Relaxed structures from a DFT study of these cases:
- an O vacancy with added NH near the interface of amorphous HfO2 on amorphous InGa3Zn2O8
- an O vacancy near the interface of amorphous HfO2 on amorphous InGa3Zn2O8

They can include metastable forms and reference structures, such as a clean host or a free molecule. Learned potentials proposed many of the starting structures, and made any amorphous part.

A periodic cell (Ga30HHf40In10NO159Zn20, charge +3, net moment 1 μB), relaxed in r2SCAN:
261
Lattice="11 0 0 0 11 0 0 0 25.96" pbc="T T T"
Ga 0.93 4.921 0.176
O 0.647 1.431 0.476
Ga 1.885 9.395 0.561
O 4.461 10.953 0.642
O 4.598 5.756 0.735
O 0.648 8.051 0.801
O 10.343 5.873 0.948
O 3.516 8.47 0.903
Zn 4.884 1.866 0.956
In 9.725 2.435 1.039
O 7.753 9.951 1.35
O 1.914 5.601 1.649
O 7.295 5.87 1.717
Zn 7.34 0.835 1.791
Zn 7.194 7.964 1.791
In 9.832 9.845 1.884
O 1.054 10.386 1.931
Zn 5.798 4.581 2.017
O 3.255 1.966 2.103
O 6.3 2.629 2.124
Ga 4.62 9.78 2.101
Ga 1.458 1.338 2.191
Zn 2.757 3.854 2.334
Ga 0.561 6.824 2.293
In 3.542 6.814 2.425
O 9.169 7.794 2.363
O 9.379 0.896 2.509
O 8.994 3.704 2.519
Ga 9.018 5.576 2.55
O 0.892 3.159 2.581
O 5.373 8.101 2.798
O 5.859 0.066 3.063
O 1.746 7.883 3.241
O 4.237 4.759 3.285
O 3.397 10.164 3.43
Zn 7.618 2.943 3.586
O 10.708 5.783 3.579
Zn 4.108 1.01 3.674
Ga 1.533 9.724 3.706
O 10.359 9.663 4.049
O 1.218 0.76 4.076
Ga 0.423 4.149 4.084
O 8.288 6.016 4.308
In 10.129 0.831 4.548
In 9.156 7.924 4.526
O 3.743 6.91 4.649
Ga 6.814 10.628 4.558
Ga 5.599 7.826 4.655
O 7.203 8.859 4.72
O 8.101 0.897 5.075
O 10.394 2.967 5.089
O 6.764 3.53 5.138
O 1.927 4.647 5.135
Ga 3.761 5.034 5.084
O 3.729 1.931 5.256
Ga 7.382 5.163 5.627
O 1.73 9.448 5.578
O 6.002 6.368 5.693
Ga 2.85 8.047 5.79
In 1.976 1.151 6.049
O 5.928 0.191 6.085
Zn 5.213 2.746 6.107
O 4.635 8.662 6.272
O 9.848 7.83 6.499
O 10.819 0.313 6.628
Zn 0.082 9.306 6.622
O 4.315 4.418 6.756
Ga 7.518 1.052 6.878
Ga 10.525 3.234 6.905
Zn 1.673 5.108 7.041
Ga 4.747 10.301 7.13
O 2.11 7.155 7.196
O 1.226 2.615 7.343
O 10.761 5.001 7.314
O 8.109 5.21 7.358
Zn 5.78 7.244 7.355
O 3.066 10.967 7.471
O 6.369 2.288 7.636
Ga 9.572 6.39 7.603
O 9.146 2.248 7.688
O 8.265 10.71 7.994
Ga 9.933 0.532 8.318
O 7.235 7.692 8.487
In 7.74 3.58 8.739
Ga 4.367 4.492 8.676
O 0.343 9.765 8.664
O 4.627 6.557 8.761
O 5.615 10.31 8.764
O 2.496 4.983 8.869
Ga 2.864 7.036 8.853
Ga 2.142 10.369 8.945
Zn 1.919 2.665 9.133
Ga 7.366 9.41 9.112
Zn 5.489 1.404 9.264
O 3.961 2.747 9.359
O 10.039 6.95 9.363
O 6.061 4.572 9.661
O 3.193 9.015 9.682
O 2.031 0.842 10.023
Ga 10.534 8.672 9.974
O 7.212 1.927 10.103
O 9.924 0.958 10.18
In 6.277 6.667 10.209
O 0.546 3.517 10.3
O 1.756 6.953 10.297
O 8.852 9.36 10.385
O 8.703 4.25 10.591
Ga 4.732 9.861 10.608
Ga 1.46 5.098 10.665
Ga 9.361 5.962 10.821
O 6.304 8.872 10.801
O 4.932 0.618 11.026
Zn 0.587 0.365 11.107
Ga 8.291 0.853 11.146
O 0.677 9.249 11.395
In 3.696 2.232 11.501
Zn 6.83 3.348 11.528
O 7.949 6.856 11.505
Ga 2.308 8.247 11.547
O 2.784 4.219 11.64
In 10.148 3.1 11.812
O 4.889 6.56 11.784
O 10.893 5.746 11.852
Ga 7.945 8.76 12.071
O 3.798 9.204 12.232
O 8.188 2.196 12.535
Ga 4.111 5.099 12.478
O 7.823 10.666 12.473
O 5.224 3.561 12.621
O 2.175 6.872 12.847
O 0.103 0.812 12.856
O 3.03 1.127 13.097
Zn 5.269 7.936 13.051
O 9.701 8.275 13.177
Zn 10.759 9.855 13.33
Hf 0.117 6.793 13.609
O 6.994 8.353 13.664
Zn 3.873 10.444 13.736
O 1.045 3.267 13.935
N 10.746 3.527 13.859
H 7.077 5.114 13.917
Hf 7.315 0.849 14.167
Hf 1.453 1.259 14.333
O 3.985 5.362 14.342
O 9.502 5.891 14.514
O 1.249 8.478 14.465
Zn 8.361 7.436 14.587
O 7.036 4.629 14.751
Hf 2.882 7.078 14.767
O 5.754 1.946 14.944
O 4.545 8.141 14.89
O 5.565 10.566 14.885
Hf 5.037 3.773 15.102
O 0.035 10.682 15.091
O 8.617 2.212 15.169
O 1.166 5.918 15.169
O 8.236 10.664 15.405
O 2.689 10.841 15.405
Hf 9.137 4.165 15.495
O 3.294 2.639 15.645
O 0.569 1.81 16.114
Hf 9.693 0.83 16.214
Hf 6.029 8.928 16.213
Hf 4.465 0.799 16.276
O 7.689 7.622 16.387
Hf 1.07 9.471 16.377
O 2.383 7.682 16.702
O 10.873 4.211 16.834
O 10.623 7.919 16.755
O 5.42 4.14 17.001
Hf 0.74 6.225 17.134
Hf 1.812 2.97 17.18
O 8.316 4.64 17.226
O 4.618 9.903 17.333
O 5.292 7.378 17.461
O 10.192 10.35 17.617
O 5.892 1.256 17.651
Hf 6.741 5.846 17.788
O 9.37 1.89 17.939
Hf 8.912 8.521 17.886
O 7.258 9.738 17.937
O 3.376 1.821 17.99
O 2.118 4.866 18.002
O 2.062 10.081 18
Hf 3.559 8.239 18.387
O 0.86 2.022 18.748
Hf 5.301 2.952 18.803
Hf 10.125 3.705 18.826
O 10.694 5.787 18.855
O 8.067 6.933 18.87
O 1.577 7.589 19.058
Hf 6.532 0.138 19.345
Hf 10.151 0.569 19.313
Hf 2.728 0.483 19.45
O 5.988 4.92 19.361
O 10.034 8.412 19.598
O 3.784 6.566 19.651
O 6.958 2.231 19.792
O 4.707 1.014 20.034
O 8.731 4.514 19.966
Hf 1.779 5.721 19.974
O 3.534 9.55 20.012
O 8.448 10.874 20.149
O 0.806 10.832 20.247
O 4.197 3.501 20.409
O 0.637 4.048 20.371
Hf 9.428 6.428 20.442
O 9.823 2.193 20.562
Hf 0.797 8.795 20.59
O 6.238 9.831 20.968
Hf 4.76 5.395 21.124
O 2.401 1.681 21.155
Hf 7.767 3.305 21.349
O 0.379 6.799 21.32
O 8.175 7.685 21.427
Hf 0.594 2.398 21.561
O 2.684 5.628 21.753
O 6.651 4.925 21.91
Hf 4.44 9.089 21.859
Hf 8.149 9.642 21.869
Hf 4.277 2.078 22.017
O 5.353 7.219 22.008
O 2.335 8.476 22.034
O 10.31 9.498 21.978
O 9.099 5.46 22.316
O 4.255 0.006 22.512
O 6.306 2.19 22.478
O 4.292 4.025 22.882
Hf 7.261 6.649 22.936
O 8.76 2.803 23.046
Hf 1.714 6.826 23.094
O 0.56 3.521 23.182
O 0.465 0.989 23.262
O 7.257 8.707 23.522
O 8.723 10.785 23.517
Hf 10.715 10.21 23.79
Hf 9.69 4.424 23.945
O 3.239 1.775 24.039
O 0.434 8.274 23.992
O 4.302 8.95 24.013
Hf 7.17 2.193 24.413
O 3.181 6.38 24.4
O 0.382 5.841 24.492
O 5.875 5.963 24.472
O 6.129 0.323 24.627
O 8.639 6.455 24.613
Hf 3.994 10.903 24.553
Hf 1.334 2.202 24.71
Hf 4.209 4.493 24.777
O 1.972 10.41 25.002
O 8.113 3.892 25.173
Hf 7.545 9.982 25.181
O 5.488 3.018 25.388
Hf 10.27 7.401 25.404
Hf 4.711 7.487 25.356
O 2.409 3.85 25.549
O 9.654 9.421 25.524
O 10.754 3.541 25.558
Zn 7.298 5.507 25.813
O 8.236 1.224 25.901
O 6.392 8.364 25.953

A periodic cell (Ga30HHf40In10NO159Zn20, charge +4), relaxed in r2SCAN:
261
Lattice="11 0 0 0 11 0 0 0 25.96" pbc="T T T"
O 6.395 8.358 0
Ga 0.926 4.919 0.193
O 0.638 1.424 0.49
Ga 1.886 9.388 0.571
O 4.467 10.95 0.646
O 4.597 5.75 0.734
O 0.67 8.026 0.791
O 3.52 8.468 0.91
Zn 4.886 1.865 0.958
In 9.717 2.431 1.044
O 10.335 5.867 0.955
O 7.748 9.951 1.361
O 1.911 5.6 1.662
O 7.301 5.871 1.713
Zn 7.334 0.835 1.798
Zn 7.2 7.962 1.799
In 9.828 9.854 1.901
O 1.044 10.376 1.935
Zn 5.804 4.583 2.022
O 3.254 1.964 2.099
O 6.299 2.63 2.127
Ga 4.624 9.776 2.106
Ga 1.458 1.338 2.198
Zn 2.76 3.852 2.34
Ga 0.56 6.829 2.302
In 3.54 6.812 2.43
O 9.187 7.805 2.36
O 9.371 0.899 2.52
O 8.995 3.703 2.521
Ga 9.022 5.571 2.549
O 0.895 3.161 2.587
O 5.376 8.097 2.799
O 5.861 0.064 3.07
O 4.242 4.758 3.285
O 1.743 7.886 3.255
O 3.396 10.165 3.428
Zn 7.621 2.942 3.585
O 10.706 5.786 3.586
Zn 4.115 1.01 3.664
Ga 1.534 9.727 3.71
O 1.218 0.762 4.071
Ga 0.428 4.154 4.088
O 10.363 9.669 4.074
O 8.283 6.026 4.296
In 9.162 7.923 4.528
In 10.132 0.847 4.552
O 3.746 6.91 4.649
Ga 6.821 10.625 4.56
Ga 5.602 7.825 4.652
O 7.208 8.856 4.722
O 8.109 0.892 5.086
O 10.391 2.981 5.096
O 6.778 3.531 5.14
O 1.933 4.654 5.137
Ga 3.767 5.035 5.083
O 3.741 1.924 5.25
Ga 7.387 5.169 5.617
O 1.743 9.464 5.587
O 6.005 6.369 5.693
Ga 2.849 8.048 5.785
In 1.987 1.149 6.036
O 5.941 0.182 6.094
Zn 5.227 2.742 6.089
O 4.636 8.66 6.27
O 9.852 7.841 6.508
O 10.833 0.328 6.627
Zn 0.07 9.33 6.592
O 4.332 4.412 6.749
Ga 7.532 1.038 6.883
Ga 10.54 3.246 6.911
Zn 1.677 5.123 7.038
Ga 4.745 10.297 7.12
O 2.113 7.162 7.199
O 1.248 2.627 7.317
O 10.769 5.014 7.33
O 8.118 5.219 7.347
Zn 5.801 7.256 7.349
O 3.077 10.989 7.483
O 6.381 2.283 7.625
Ga 9.578 6.402 7.61
O 9.179 2.25 7.716
O 8.289 10.723 8.023
Ga 9.965 0.537 8.333
O 7.265 7.684 8.486
In 7.738 3.587 8.703
Ga 4.387 4.501 8.656
O 0.31 9.829 8.688
O 4.647 6.572 8.757
Ga 2.879 7.04 8.849
O 5.624 10.288 8.752
O 2.529 4.995 8.868
Ga 2.137 10.391 8.943
Zn 1.954 2.669 9.092
Ga 7.37 9.404 9.102
Zn 5.495 1.396 9.236
O 3.975 2.753 9.35
O 10.04 6.969 9.381
O 6.069 4.565 9.655
O 3.177 9.021 9.672
O 2.025 0.859 10.036
Ga 10.514 8.694 9.979
O 7.222 1.91 10.08
O 9.936 1.002 10.249
O 0.553 3.555 10.183
In 6.288 6.659 10.206
O 1.771 6.944 10.3
O 8.839 9.409 10.403
O 8.702 4.254 10.546
Ga 1.468 5.098 10.644
Ga 4.739 9.847 10.583
Ga 9.374 5.953 10.83
O 6.305 8.852 10.796
O 4.944 0.605 10.994
Ga 8.238 0.788 11.128
Zn 0.627 0.311 11.156
O 0.672 9.235 11.397
In 3.701 2.216 11.465
Zn 6.812 3.329 11.488
O 7.959 6.853 11.509
Ga 2.312 8.251 11.534
In 10.116 2.953 11.559
O 2.713 4.185 11.698
O 4.878 6.526 11.769
O 10.894 5.723 11.881
Ga 7.928 8.754 12.082
O 3.812 9.196 12.21
O 8.19 2.178 12.501
Ga 4.088 5.074 12.464
O 7.78 10.656 12.493
O 5.206 3.54 12.583
O 0.207 0.774 12.922
O 2.163 6.904 12.858
Zn 5.251 7.902 13.036
O 3.088 1.115 13.078
O 9.679 8.317 13.185
Zn 10.743 9.877 13.398
N 10.718 3.6 13.629
Hf 0.104 6.834 13.607
O 6.964 8.341 13.665
Zn 3.97 10.432 13.708
H 7.013 5.076 13.791
O 0.863 3.335 13.929
Hf 7.364 0.905 14.153
O 3.956 5.353 14.331
Hf 1.595 1.159 14.4
O 9.499 5.945 14.541
O 1.207 8.47 14.501
Zn 8.331 7.455 14.599
O 6.981 4.644 14.654
Hf 2.865 7.076 14.775
O 4.517 8.16 14.873
O 5.611 10.583 14.887
O 5.811 1.975 14.979
O 8.744 2.285 15.107
Hf 5.031 3.785 15.099
O 1.143 5.893 15.146
O 0.108 10.699 15.164
O 2.748 10.794 15.392
O 8.316 10.751 15.385
Hf 9.034 4.258 15.524
O 3.254 2.582 15.563
O 0.602 1.933 16.013
Hf 9.756 0.894 16.217
Hf 6.002 8.926 16.204
Hf 4.522 0.794 16.29
O 7.662 7.66 16.396
Hf 1.019 9.41 16.44
O 2.349 7.648 16.715
O 10.743 4.252 16.835
O 10.585 7.889 16.786
O 5.307 4.149 17.005
O 8.087 4.702 17.129
Hf 0.694 6.185 17.114
Hf 1.873 2.96 17.181
O 4.619 9.93 17.329
O 5.236 7.402 17.45
O 10.202 10.347 17.61
O 5.925 1.271 17.662
Hf 6.646 5.896 17.839
Hf 8.879 8.533 17.909
O 7.244 9.756 17.936
O 3.413 1.823 17.964
O 9.407 1.895 17.958
O 2.082 4.847 17.978
O 2.078 10.075 17.99
Hf 3.522 8.252 18.402
O 0.91 1.985 18.69
Hf 5.305 2.95 18.826
Hf 10.228 3.671 18.897
O 10.722 5.767 18.892
O 8.039 6.934 18.883
O 1.566 7.616 19.087
Hf 10.147 0.536 19.327
Hf 6.537 0.146 19.364
Hf 2.732 0.482 19.445
O 5.968 4.907 19.391
O 3.761 6.549 19.639
O 10.015 8.408 19.609
O 6.965 2.233 19.816
O 8.752 4.477 19.921
O 4.709 1.02 20.027
Hf 1.776 5.735 19.982
O 3.546 9.56 20.015
O 0.813 10.816 20.236
O 8.451 10.863 20.158
O 4.178 3.493 20.418
O 0.704 4.002 20.38
Hf 9.414 6.412 20.441
O 9.882 2.169 20.566
Hf 0.773 8.788 20.632
O 6.24 9.833 20.981
O 2.407 1.651 21.16
Hf 4.734 5.386 21.152
O 0.362 6.783 21.335
Hf 7.769 3.335 21.366
O 8.189 7.675 21.45
Hf 0.613 2.362 21.615
O 2.673 5.635 21.762
O 6.63 4.926 21.917
Hf 4.438 9.092 21.872
Hf 8.143 9.635 21.893
Hf 4.279 2.078 22.034
O 5.345 7.218 22.004
O 2.329 8.473 22.04
O 10.304 9.508 21.995
O 9.074 5.4 22.283
O 4.26 0.009 22.52
O 6.306 2.201 22.483
O 4.281 4.029 22.891
Hf 7.25 6.645 22.943
O 8.768 2.791 23.046
Hf 1.71 6.823 23.116
O 0.575 3.519 23.203
O 0.47 0.983 23.286
O 7.249 8.701 23.532
O 8.72 10.78 23.535
Hf 10.712 10.206 23.818
O 3.239 1.775 24.045
Hf 9.69 4.419 23.953
O 0.423 8.271 23.998
O 4.299 8.947 24.019
Hf 7.172 2.183 24.417
O 3.181 6.378 24.408
O 0.379 5.836 24.502
O 5.876 5.962 24.476
O 6.128 0.32 24.628
O 8.651 6.433 24.591
Hf 3.992 10.9 24.563
Hf 1.34 2.203 24.739
Hf 4.208 4.49 24.796
O 1.969 10.408 25.012
O 8.116 3.882 25.175
Hf 7.54 9.982 25.198
O 5.49 3.014 25.387
Hf 10.265 7.396 25.418
Hf 4.712 7.486 25.366
O 9.652 9.414 25.54
O 10.753 3.536 25.566
O 2.409 3.847 25.57
Zn 7.301 5.5 25.811
O 8.234 1.215 25.908

A periodic cell (Ga30HHf40In10NO159Zn20), relaxed in r2SCAN:
261
Lattice="11 0 0 0 11 0 0 0 25.96" pbc="T T T"
O 6.266 8.401 0.011
Ga 0.868 4.843 0.179
O 0.644 1.337 0.391
Ga 1.807 9.365 0.553
O 4.517 5.74 0.737
O 4.283 10.986 0.662
O 0.483 8.1 0.849
O 10.276 5.835 0.941
O 3.436 8.453 0.91
Zn 4.778 1.883 0.985
In 9.757 2.434 1.1
O 7.707 9.962 1.307
Zn 7.295 0.848 1.707
O 1.831 5.513 1.665
O 7.179 5.852 1.701
Zn 7.076 7.966 1.777
In 9.797 9.798 1.817
O 1.061 10.375 1.949
Ga 1.418 1.292 2.142
O 6.227 2.614 2.135
Zn 5.709 4.568 2.069
Ga 4.502 9.767 2.091
O 3.17 2.027 2.184
Ga 0.51 6.775 2.264
O 9.015 7.773 2.335
O 0.603 3.035 2.389
O 9.35 0.85 2.469
Ga 8.894 5.609 2.523
In 3.471 6.76 2.459
O 8.905 3.721 2.551
Zn 2.632 3.842 2.7
O 5.231 8.072 2.857
O 5.778 0.05 2.98
O 1.717 7.848 3.156
O 4.244 4.895 3.376
O 3.355 10.156 3.488
Zn 7.558 2.86 3.616
O 10.59 5.8 3.554
Zn 4.064 1.003 3.707
Ga 1.513 9.655 3.735
Ga 0.166 4.072 3.89
O 10.316 9.628 3.976
O 1.179 0.753 4.075
O 8.175 6.038 4.286
In 10.088 0.784 4.504
In 9.062 7.941 4.487
Ga 6.747 10.636 4.467
O 1.9 4.28 4.566
Ga 5.447 7.866 4.713
O 7.1 8.87 4.692
O 8.021 0.958 4.935
O 3.477 6.896 4.877
O 10.241 2.959 5.027
O 6.607 3.542 5.093
Ga 3.475 5.045 5.166
O 3.684 1.966 5.266
Ga 7.217 5.174 5.545
O 1.63 9.317 5.6
O 5.889 6.414 5.715
O 5.868 0.22 5.979
In 1.912 1.226 6.026
Ga 2.767 8.02 6.131
Zn 5.067 2.888 6.164
O 9.745 7.888 6.447
O 4.583 8.676 6.354
O 10.815 0.314 6.556
Zn 0.019 9.307 6.685
Ga 7.448 1.09 6.765
Ga 10.45 3.384 6.798
O 4.078 4.513 6.844
Ga 4.751 10.361 7.13
O 1.062 2.642 7.313
O 10.539 5.134 7.283
O 7.938 5.177 7.268
O 3.045 0.01 7.407
Zn 5.669 7.21 7.416
O 6.304 2.309 7.568
O 9.088 2.297 7.554
Ga 9.12 6.606 7.612
O 2.051 7.421 7.715
O 8.309 10.731 7.771
Ga 9.917 0.614 8.203
O 7.413 7.63 8.223
Zn 0.935 5.876 8.261
O 5.784 10.397 8.637
In 7.7 3.585 8.659
O 0.404 9.804 8.658
Ga 4.202 4.649 8.777
O 4.559 6.633 8.886
Ga 7.455 9.396 8.861
Ga 2.204 10.326 8.908
Zn 1.751 2.647 9.032
Zn 5.442 1.534 9.181
O 3.757 2.861 9.174
O 10.219 6.892 9.189
Ga 2.866 7.383 9.455
O 6.012 4.585 9.606
O 2.381 5.453 9.588
O 3.481 9.171 9.572
O 1.94 0.77 9.972
O 9.892 0.977 10.032
O 7.186 2.001 10.046
Ga 10.733 8.671 10.009
O 8.955 9.287 10.121
In 6.319 6.613 10.206
O 8.878 4.137 10.416
O 6.429 8.803 10.488
Ga 9.575 5.846 10.648
O 1.365 7.85 10.608
Ga 4.883 9.89 10.674
O 4.832 0.718 10.805
O 1.092 3.146 10.761
Ga 8.293 0.885 11.017
Zn 0.474 0.434 11.133
In 3.283 1.989 11.237
O 8.158 6.817 11.175
Ga 1.821 4.808 11.381
Zn 7.135 3.415 11.482
O 3.495 4.017 11.747
O 0.033 5.431 11.653
Ga 7.967 8.748 11.691
O 5.036 6.691 11.86
O 0.082 9.592 11.868
In 10.211 3.157 12.03
O 7.739 10.603 12.21
O 4.532 9.408 12.402
O 8.195 2.046 12.507
Ga 4.703 5.074 12.548
Ga 1.14 8.049 12.508
O 10.865 1.262 12.775
O 2.691 0.928 12.922
O 6.258 4.178 12.935
O 2.126 6.342 12.858
Zn 5.673 8.063 13.191
O 1.159 3.701 13.351
H 8.604 4.75 13.416
O 7.583 8.168 13.382
Zn 10.3 10.399 13.445
O 10.595 7.441 13.465
Zn 3.426 10.238 13.627
N 9.491 4.321 13.685
Hf 0.244 5.546 13.865
Hf 7.354 0.794 14.073
Hf 1.407 1.893 14.113
O 2.092 8.643 14.083
O 4.342 5.244 14.409
Zn 8.901 7.388 14.558
O 5.633 2.023 14.659
Hf 3.177 6.917 14.724
O 8.886 10.652 14.728
Hf 5.83 4.022 15.019
O 4.911 7.949 14.973
O 0.543 10.934 15.08
O 6.081 10.612 15.274
O 8.321 2.094 15.365
O 1.68 5.644 15.385
O 2.841 2.346 15.521
O 3.3 10.556 15.538
O 0.033 2.403 15.596
O 7.407 5.038 15.599
O 10.131 5.88 15.662
Hf 9.267 3.961 15.863
Hf 9.851 0.842 16.098
Hf 4.575 0.993 16.103
Hf 1.548 9.493 16.149
O 7.942 7.839 16.178
Hf 6.163 8.855 16.425
O 2.674 7.68 16.608
O 10.987 8.111 16.686
O 5.419 3.928 16.986
Hf 0.721 6.228 17.094
Hf 1.818 3.022 17.174
O 0.018 4.122 17.162
O 5.476 7.18 17.54
O 10.154 10.378 17.484
O 5.934 1.202 17.593
O 8.478 4.275 17.72
Hf 9.143 8.491 17.739
Hf 6.891 5.636 17.753
O 9.487 1.84 17.882
O 3.5 1.914 17.903
O 4.957 9.703 17.937
O 7.514 9.72 17.867
O 2.17 10.08 17.893
O 2.245 4.831 18.038
Hf 3.686 8.086 18.429
O 1.028 1.729 18.485
O 8.253 6.849 18.688
Hf 5.29 2.857 18.775
Hf 10.055 3.648 18.944
O 10.77 5.778 18.934
O 1.658 7.517 18.991
Hf 10.085 0.413 19.233
Hf 6.415 10.945 19.201
Hf 2.691 0.495 19.308
O 6.09 4.78 19.377
O 10.143 8.453 19.543
O 3.845 6.479 19.685
O 6.927 2.1 19.777
Hf 1.789 5.623 19.931
O 4.64 0.929 19.982
O 3.259 9.429 20.094
O 8.371 10.807 20.106
O 0.786 10.798 20.18
O 0.756 3.877 20.312
O 8.864 4.536 20.298
O 4.219 3.446 20.427
O 9.88 2.071 20.455
Hf 9.47 6.516 20.454
Hf 0.976 8.779 20.518
O 6.144 9.751 20.916
O 2.377 1.609 21.108
Hf 4.755 5.332 21.161
Hf 7.598 3.255 21.28
O 0.413 6.798 21.282
O 8.058 7.697 21.321
Hf 0.57 2.268 21.534
O 2.668 5.59 21.75
Hf 8.1 9.641 21.799
Hf 4.379 9.049 21.861
O 10.274 9.471 21.931
Hf 4.221 2.011 21.988
O 6.645 4.912 21.969
O 5.298 7.184 22.017
O 2.29 8.442 22.15
O 6.234 2.137 22.5
O 9.141 5.742 22.507
O 4.241 10.965 22.519
O 8.714 2.798 22.913
O 4.251 3.969 22.895
Hf 7.234 6.691 22.954
O 0.496 3.465 23.119
Hf 1.637 6.766 23.078
O 0.438 0.928 23.23
O 7.16 8.731 23.469
O 8.668 10.764 23.484
Hf 10.662 10.148 23.74
Hf 9.68 4.352 23.84
O 3.177 1.714 24.012
O 0.342 8.207 23.976
O 4.268 8.922 24.015
Hf 7.113 2.207 24.404
O 3.099 6.352 24.412
O 0.307 5.787 24.505
O 5.788 5.963 24.463
Hf 3.933 10.861 24.556
O 6.079 0.318 24.697
Hf 1.283 2.166 24.671
Hf 4.147 4.477 24.777
O 8.432 6.682 24.762
O 8.028 3.966 25.006
O 1.924 10.307 24.955
Hf 7.495 9.946 25.139
O 5.432 3.005 25.402
Hf 10.187 7.354 25.392
Hf 4.624 7.454 25.359
O 10.674 3.489 25.518
O 2.333 3.817 25.47
O 9.601 9.425 25.495
Zn 7.212 5.501 25.8
O 8.221 1.315 25.888
